Relaxed structures from a DFT study of an In dangling bond (backed by two P and one O) near the interface of Al2O3 on In-terminated InP(001)

They can include metastable forms and reference structures, such as a clean host or a free molecule. Learned potentials proposed many of the starting structures, and made any amorphous part.

A periodic cell (Al116H3In112O196P96, charge +1), relaxed in HSE06:
523
Lattice="11.8136 11.8136 0 -11.8136 11.8136 0 0.3338 0.4991 31.6408" pbc="T T T"
In -5.392 5.713 0.015
O -3.956 10.781 0.103
O 7.831 10.79 0.116
In 0.513 11.941 0.064
In -2.837 14.844 0.14
In -2.851 3.068 0.167
In -0.38 6.308 0.167
In 2.738 15.117 0.235
In -0.312 18.064 0.163
In 2.417 3.282 0.329
In -11.536 11.66 0.3
In 6.037 11.827 0.43
In -5.744 11.772 0.469
In 8.765 9.095 0.831
In -2.919 9.191 0.913
In -8.878 9.029 0.978
In 2.913 9.068 0.956
P 4.432 4.542 1.387
P 4.508 16.541 1.566
P -1.569 4.645 1.73
P -4.394 13.536 1.692
P 7.391 13.564 1.697
P -1.54 16.425 1.695
P 1.336 7.396 1.816
P 7.211 7.362 1.778
P -4.524 7.46 1.796
P -1.184 10.732 1.847
P 1.531 13.507 1.82
P 1.357 19.18 1.845
P 1.389 1.564 1.861
P 4.519 10.603 2.034
P 10.464 10.576 1.958
P -7.293 10.585 2.059
In 2.994 5.968 3.133
In -5.952 14.979 3.115
In -0.095 3.151 3.228
In -2.844 12.072 3.21
In 8.871 12.08 3.231
In -0.009 14.978 3.191
In 5.877 15.056 3.154
In -2.999 17.836 3.247
In 3.053 17.846 3.236
In -3.007 6.07 3.289
In 0.027 9.079 3.318
In 5.911 8.937 3.362
In -5.858 8.953 3.396
In -8.874 12.068 3.407
In 2.951 12.113 3.383
In 0.025 20.804 3.358
P 1.501 4.561 4.666
P 4.362 7.477 4.721
P -1.473 7.557 4.721
P -4.33 10.541 4.69
P 7.438 10.503 4.694
P -7.323 13.542 4.739
P -1.46 13.553 4.749
P 4.514 13.558 4.744
P -4.494 16.389 4.705
P 1.523 16.401 4.692
P -1.505 19.315 4.736
P -1.513 1.705 4.771
P -4.466 4.607 4.759
P -7.416 7.55 4.8
P -10.313 10.5 4.801
P 1.531 10.528 4.788
In -0.01 0.2 6.209
In -2.976 3.166 6.249
In 2.967 3.151 6.218
In 0.044 6.087 6.162
In 5.903 6.072 6.209
In 2.973 9.028 6.238
In 8.888 9.04 6.207
In -2.906 9.062 6.212
In -5.841 11.999 6.175
In 0.014 12.032 6.2
In 5.954 11.996 6.181
In -2.97 14.971 6.213
In 2.984 14.97 6.223
In 0.043 17.88 6.185
In -5.896 6.094 6.25
In -8.84 9.056 6.285
P 1.492 1.667 7.676
P -1.443 4.636 7.669
P 4.436 4.618 7.698
P -4.403 7.598 7.681
P 1.487 7.558 7.686
P 7.385 7.573 7.664
P -1.444 10.544 7.682
P 4.471 10.524 7.668
P 10.348 10.523 7.684
P -7.333 10.554 7.685
P -4.409 13.477 7.695
P 1.506 13.489 7.683
P 7.396 13.466 7.706
P -1.461 16.437 7.671
P 4.442 16.439 7.714
P 1.478 19.376 7.699
In -2.909 6.126 9.147
In 2.985 12.005 9.149
In -2.923 17.932 9.142
In 0.022 3.154 9.156
In 2.975 6.103 9.168
In -5.873 9.069 9.17
In 0.02 9.059 9.155
In 5.933 9.056 9.163
In -8.831 12.019 9.158
In -2.916 12.011 9.169
In 8.89 12.003 9.174
In -5.883 14.966 9.165
In 0.021 14.964 9.155
In 5.93 14.965 9.173
In 2.973 17.92 9.175
In 0.01 20.869 9.164
P 1.482 4.65 10.634
P -1.438 7.583 10.644
P 4.468 7.564 10.637
P -4.393 10.538 10.643
P 1.488 10.545 10.625
P 7.413 10.525 10.64
P -7.365 13.503 10.635
P -1.437 13.486 10.643
P 4.447 13.493 10.632
P 10.376 13.483 10.639
P -4.396 16.461 10.62
P 1.478 16.464 10.635
P 7.425 16.464 10.618
P -1.451 19.389 10.643
P 4.471 19.385 10.636
P 1.484 22.362 10.623
In 2.968 3.182 12.089
In 0.03 6.118 12.149
In 5.968 6.117 12.136
In 2.951 9.037 12.061
In 8.887 9.047 12.115
In -2.921 9.052 12.113
In 0.03 12.013 12.147
In 5.962 12.047 12.096
In 11.842 12.014 12.147
In -5.849 12.052 12.097
In -2.9 15.002 12.088
In 2.966 14.991 12.084
In 8.915 15.001 12.086
In 0.026 17.93 12.148
In 5.971 17.933 12.132
In 2.951 20.854 12.06
P -7.368 10.524 13.469
P 4.444 10.521 13.471
P 1.484 1.751 13.583
P -1.434 4.623 13.621
P 4.465 4.627 13.575
P -4.337 7.562 13.633
P 1.501 7.615 13.62
P 7.474 7.559 13.638
P -1.48 10.529 13.606
P 10.332 10.527 13.604
P -4.373 13.556 13.559
P 1.483 13.565 13.584
P 7.441 13.553 13.554
P -1.436 16.437 13.624
P 4.466 16.439 13.567
P 1.5 19.429 13.616
In -8.792 12.042 14.909
In 3.02 12.042 14.91
In 2.991 6.095 15.039
In -5.841 9.151 14.955
In 5.972 9.15 14.958
In 8.897 12.083 15.05
In 2.991 17.907 15.033
In -0.055 9.022 15.11
In -2.917 12.085 15.053
In -5.882 14.971 15.066
In 5.93 14.971 15.06
In -0.056 20.833 15.108
In 0.017 3.179 15.159
In -2.871 6.059 15.161
In 0.015 14.991 15.161
In -2.871 17.872 15.166
P 4.594 7.567 16.429
P 1.391 10.734 16.374
P 4.632 13.268 16.447
P 4.594 19.38 16.425
P 1.395 22.543 16.371
P -4.557 10.755 16.456
P 7.259 10.754 16.456
P -7.184 13.268 16.45
P 1.551 4.679 16.585
P 10.385 13.449 16.629
P -1.431 13.45 16.635
P -4.402 16.379 16.63
P 7.411 16.378 16.625
P 1.553 16.491 16.584
P -1.333 7.439 16.722
P -1.33 19.252 16.725
In 2.951 9.1 17.43
In 2.954 20.912 17.434
In -3.017 9.104 17.524
In 8.798 9.102 17.525
In -8.775 14.736 17.658
In 3.038 14.732 17.656
In -5.508 6.425 17.957
In 6.306 6.426 17.959
In 8.814 14.778 18.144
In 0.306 0.445 18.158
In 0.301 12.259 18.167
In -3.003 14.777 18.151
In 0.461 6.155 18.445
O 1.477 7.937 18.353
In 0.47 17.966 18.449
O 1.482 19.75 18.358
In -5.783 12.147 18.462
In 6.035 12.148 18.46
O -4.538 8.1 18.586
O 7.278 8.1 18.591
O 1.487 2.028 18.777
O 1.487 13.842 18.779
O 7.752 13.205 19.145
O -4.071 13.207 19.152
O -7.4 15.116 19.161
O 4.41 15.117 19.158
H -2.225 4.021 19.27
O -9.127 10.117 19.295
O 2.685 10.118 19.291
O -3.198 10.215 19.343
O 8.619 10.214 19.343
H -2.233 15.835 19.279
O 3.349 5.972 19.67
Al 1.304 8.986 19.737
O 3.347 17.788 19.674
Al 1.308 20.798 19.743
O -6.185 10.25 19.805
O 5.632 10.251 19.805
O -7.507 12.482 19.765
O 4.307 12.483 19.756
O 0.661 4.589 19.9
Al -4.688 9.282 19.908
Al 7.128 9.284 19.912
O 0.666 16.404 19.905
Al 4.566 4.807 20.003
O -0.394 9.348 20
Al 4.563 16.62 20.002
O -5.772 17.623 19.958
O 6.037 17.625 19.956
O -0.389 21.16 20.004
O -0.318 11.794 20.081
O 11.506 11.79 20.073
Al 1.094 2.916 20.237
Al 1.094 14.728 20.24
Al -1.735 10.646 20.319
Al 10.083 10.644 20.317
Al -7.851 10.83 20.319
Al 3.964 10.832 20.313
O -0.117 6.939 20.615
O -0.109 18.755 20.621
Al 4.352 14.032 20.747
Al -7.464 14.033 20.752
O -0.424 2.459 21.023
Al -3.89 13.229 20.965
Al 7.935 13.229 20.958
O -0.432 14.277 21.01
Al 3.048 6.788 21.141
O 2.242 8.312 21.09
O -5.597 13.99 21.138
O 6.223 13.987 21.127
Al 3.049 18.603 21.145
O 2.244 20.128 21.099
O 2.565 2.925 21.226
O 2.566 14.738 21.23
O -2.327 12.256 21.333
O 9.501 12.257 21.33
Al 0.401 5.491 21.384
O -4.687 8.22 21.374
O 7.131 8.223 21.38
Al 0.404 17.304 21.391
Al -5.648 6.702 21.526
Al 6.169 6.704 21.525
Al -0.87 8.333 21.492
Al -0.865 20.149 21.497
O -2.273 9.53 21.593
O -7.098 15.821 21.593
O 4.721 15.817 21.589
O -2.267 21.348 21.596
O -3.315 14.869 21.703
O 8.507 14.866 21.695
Al -0.474 12.604 21.787
Al 11.353 12.593 21.773
O -8.662 10.643 21.979
O 3.152 10.643 21.969
Al -1.584 3.248 22.142
O 2.066 5.634 22.128
O 4.506 6.891 22.128
Al -1.587 15.065 22.135
Al -5.149 15.483 22.131
Al 6.664 15.482 22.119
O 2.069 17.45 22.134
O 4.506 18.71 22.134
O -4.547 11.965 22.162
O 7.283 11.968 22.157
O 4.247 12.971 22.347
O -0.928 4.884 22.396
O -7.576 12.977 22.357
O -0.928 16.698 22.401
O 1.207 12.712 22.548
O 6.89 17.247 22.544
Al 3.03 4.07 22.585
O -1.982 7.382 22.629
Al 2.134 9.25 22.605
O -10.605 12.717 22.557
Al 3.029 15.881 22.592
O -4.928 17.252 22.552
O -1.974 19.2 22.63
Al 2.135 21.062 22.618
Al -3.374 8.562 22.669
Al 8.449 8.57 22.676
O 0.317 9.047 22.675
O 0.318 20.865 22.685
Al -5.902 12.886 22.828
Al 5.923 12.888 22.816
Al -2.897 11.523 23.011
Al 8.93 11.53 23.012
Al -8.996 12.119 23.007
Al 2.82 12.121 22.997
O -1.001 11.461 23.195
O 10.827 11.469 23.195
O -0.877 2.327 23.481
O -0.881 14.115 23.454
Al -1.603 6.02 23.644
O -5.358 14.49 23.584
O 6.472 14.491 23.57
Al -1.6 17.839 23.647
O 1.586 3.72 23.77
O 2.867 8.103 23.766
O -3.306 9.979 23.843
O 1.576 15.532 23.769
O 2.86 19.914 23.782
O 4.113 4.745 23.875
O 8.531 9.988 23.852
Al 0.99 13.848 23.949
O 4.11 16.561 23.869
Al 0.979 2.045 23.952
Al 3.804 6.566 23.963
O -4.248 7.708 24.021
O 7.591 7.723 24.031
Al -0.067 10.224 23.961
Al 3.785 18.373 23.963
Al -0.065 22.043 23.971
Al -4.613 6.012 24.237
O 1.766 10.337 24.209
O -3.033 12.921 24.171
O 8.796 12.922 24.182
Al -4.63 17.85 24.245
O 1.768 22.149 24.225
O -2.917 5.195 24.451
O 2.754 13.035 24.544
O -2.921 17.029 24.454
O -0.13 6.362 24.588
O -5.721 12.259 24.62
O 6.112 12.264 24.596
O -9.06 13.023 24.561
O -0.129 18.177 24.597
O 5.302 6.872 24.835
Al -4.532 13.553 24.808
Al 7.291 13.563 24.798
Al 1.154 5.113 24.855
Al 1.146 16.916 24.866
O 5.269 18.653 24.872
Al -1.572 13.468 25.109
Al 10.245 13.484 25.126
Al 2.383 8.979 25.222
Al 2.378 20.787 25.241
Al -3.672 8.968 25.279
Al 8.165 8.98 25.291
O 0.219 1.457 25.435
O 2.585 5.971 25.372
O -0.84 9.58 25.404
O 0.212 13.254 25.416
Al -6.798 16.345 25.367
Al 4.994 16.406 25.392
O -5.068 16.584 25.408
O 6.74 16.588 25.418
O 2.58 17.765 25.384
O -0.825 21.412 25.427
O -5.485 9.589 25.6
O 6.357 9.603 25.597
O -2.396 7.606 25.743
O -2.378 19.434 25.756
Al -3.345 4.148 25.913
Al -0.475 7.782 25.854
Al -3.338 15.961 25.895
Al -0.469 19.595 25.869
O -1.641 3.341 26.014
Al -6.431 8.175 26.049
Al 5.402 8.192 26.028
O -1.645 15.149 25.984
Al -5.762 11.262 26.1
Al 6.063 11.274 26.07
Al -8.147 13.215 26.061
Al 3.663 13.233 26.057
O -7.206 14.767 26.144
O 4.568 14.81 26.134
O -4.027 14.328 26.246
O 7.79 14.326 26.246
O 3.719 8.778 26.331
O 1.023 4.312 26.448
O 1.229 8.332 26.358
O 1.225 20.149 26.383
O 3.707 20.583 26.359
O -2.113 12.299 26.509
O 9.725 12.321 26.537
O 1.005 16.115 26.457
O -7.265 11.857 26.803
O 4.557 11.855 26.758
O -3.247 9.743 26.88
O 8.593 9.75 26.903
Al -1.566 10.534 26.874
Al 10.264 10.548 26.898
Al 0.741 1.014 27.011
O 4.505 5.346 26.969
Al 0.732 12.807 26.995
O 4.474 17.165 27.023
Al 2.614 5.134 27.111
Al 2.593 16.92 27.137
Al -0.409 3.631 27.245
O -0.736 6.567 27.188
Al -2.5 6.664 27.225
O 6.567 7.486 27.226
O 0.23 11.193 27.232
Al -0.429 15.418 27.243
O -0.733 18.377 27.202
Al -2.495 18.48 27.226
O -5.279 7.478 27.254
O -9.435 13.296 27.326
O 2.37 13.271 27.308
O 0.234 23.035 27.274
O -3.192 5.074 27.445
O -4.908 12.125 27.446
O 6.922 12.11 27.427
O -3.183 16.888 27.432
Al -3.409 13.127 27.6
Al 8.404 13.133 27.607
Al 2.592 8.118 27.717
Al 2.583 19.927 27.748
Al -6.995 15.493 27.871
Al 4.785 15.487 27.891
O -0.222 2.052 28.109
O 1.925 6.46 28.096
O -0.289 13.825 28.051
O 1.918 18.262 28.105
Al 5.553 6.354 28.224
Al -4.163 8.875 28.237
O 3.088 3.851 28.325
Al 7.677 8.878 28.254
Al 5.53 18.165 28.274
O -1.014 9.451 28.41
O 3.045 15.63 28.368
Al 0.268 6.191 28.545
O 4.16 7.576 28.494
Al 5.368 12.217 28.534
O 4.137 19.393 28.545
O -0.993 21.282 28.453
O -2.983 7.49 28.646
O -5.714 9.706 28.642
Al -6.452 12.235 28.569
O 4.865 13.925 28.635
O -5.658 16.474 28.626
O 6.14 16.465 28.644
Al 0.269 17.962 28.551
O 6.129 9.697 28.661
O -6.932 13.97 28.724
O -2.962 19.307 28.657
O -0.156 4.489 28.813
O 2 9.553 28.823
Al 0.402 10.383 28.757
O -3.254 14.52 28.75
O 8.565 14.523 28.763
O -0.158 16.263 28.822
Al 0.415 22.221 28.794
Al -8.748 13.821 28.925
Al 3.046 13.766 28.936
Al -3.934 16.09 28.892
Al 7.866 16.095 28.913
O 2.004 21.389 28.859
O -2.628 12.159 29.064
O 9.207 12.159 29.082
O 3.681 11.974 29.338
O -8.168 12.027 29.377
Al -1.162 13.045 29.414
Al 10.653 13.077 29.434
Al -6.649 8.584 29.567
Al 5.172 8.565 29.55
Al -1.817 8.42 29.658
O -3.335 9.562 29.734
Al -1.779 20.213 29.675
O -0.324 7.171 29.8
O 8.501 9.556 29.778
O -0.31 18.945 29.812
O 6.093 7.089 29.914
Al 3.02 10.522 29.945
O -0.027 11.721 29.894
O 0.017 23.594 29.935
O -5.733 7.106 29.952
Al -8.805 10.561 29.989
Al -3.805 11.212 29.978
Al 8.013 11.217 29.985
O 6.43 12.065 30.022
O -5.399 12.049 30.05
O 1.723 13.98 30.144
Al 0.51 3.549 30.171
Al 0.55 15.313 30.17
O 1.968 2.485 30.278
O -3.723 4.837 30.635
O -3.714 16.627 30.616
O -0.91 2.522 30.73
O -7.643 9.425 30.706
O 4.156 9.376 30.687
O -0.922 14.307 30.722
H 4.255 14.843 30.859
O 1.258 16.55 31.21
O 1.094 4.829 31.25
O -1.521 8.395 31.427
O 2.104 10.834 31.406
O -1.468 20.203 31.439
O -9.73 10.807 31.464
In -5.074 17.964 31.593
